Relaxed crystal structures

IrI3 (C2/m), relaxed in r2SCAN+D4:
{"group": "C2/m", "cell": {"a": 6.846, "b": 11.859, "c": 6.899, "beta": 107.84}, "sites": [["Ir", "4g", 0, 0.1666, 0], ["I", "4i", 0.2163, 0, 0.2294], ["I", "8j", 0.2466, 0.3232, 0.2273]]}

IrTeI (F-43m), relaxed in r2SCAN+D4:
{"group": "F-43m", "cell": {"a": 11.239}, "sites": [["Ir", "16e", 0.6283, 0.6283, 0.6283], ["Te", "16e", 0.8592, 0.8592, 0.8592], ["I", "16e", 0.3815, 0.3815, 0.3815]]}

IrTeBr (F-43m), relaxed in r2SCAN+D4:
{"group": "F-43m", "cell": {"a": 10.932}, "sites": [["Ir", "16e", 0.6259, 0.6259, 0.6259], ["Te", "16e", 0.8615, 0.8615, 0.8615], ["Br", "16e", 0.3843, 0.3843, 0.3843]]}

IrTeI (C2/m), relaxed in r2SCAN+D4:
{"group": "C2/m", "cell": {"a": 14.336, "b": 3.917, "c": 6.984, "beta": 119.99}, "sites": [["Ir", "4i", 0.2508, 0, 0.2423], ["Te", "4i", 0.1435, 0, 0.8114], ["I", "4i", 0.3701, 0, 0.7012]]}

W3TeI4 (P-1), relaxed in r2SCAN+D4:
{"group": "P-1", "cell": {"a": 7.191, "b": 7.412, "c": 9.865, "alpha": 101.24, "beta": 74.42, "gamma": 93.87}, "sites": [["W", "2i", 0.2148, 0.964, 0.0633], ["W", "2i", 0.1003, 0.2317, 0.969], ["W", "2i", 0.8639, 0.1065, 0.1894], ["Te", "2i", 0.5348, 0.8978, 0.174], ["I", "2i", 0.6689, 0.2773, 0.4667], ["I", "2i", 0.9758, 0.8233, 0.3024], ["I", "2i", 0.1937, 0.3174, 0.2344], ["I", "2i", 0.7286, 0.4025, 0.0937]]}

Au3IrI6 (P312), relaxed in r2SCAN+D4:
{"group": "P312", "cell": {"a": 7.017, "c": 7.695}, "sites": [["Ir", "1a", 0, 0, 0], ["Au", "3k", 0.1457, 0.8543, 0.5], ["I", "6l", 0.3176, 0.0012, 0.1962]]}

Au3IrI6 (R-3), relaxed in r2SCAN+D4:
{"group": "R-3", "cell": {"a": 6.998, "c": 22.859}, "sites": [["Ir", "3a", 0, 0, 0], ["Au", "9d", 0.5, 0, 0.5], ["I", "18f", 0.3133, -0.0089, 0.0656]]}

Au3IrI6 (R-3), relaxed in r2SCAN+rVV10:
{"group": "R-3", "cell": {"a": 6.92, "c": 22.876}, "sites": [["Ir", "3a", 0, 0, 0], ["Au", "9d", 0.5, 0, 0.5], ["I", "18f", 0.3161, -0.009, 0.0656]]}
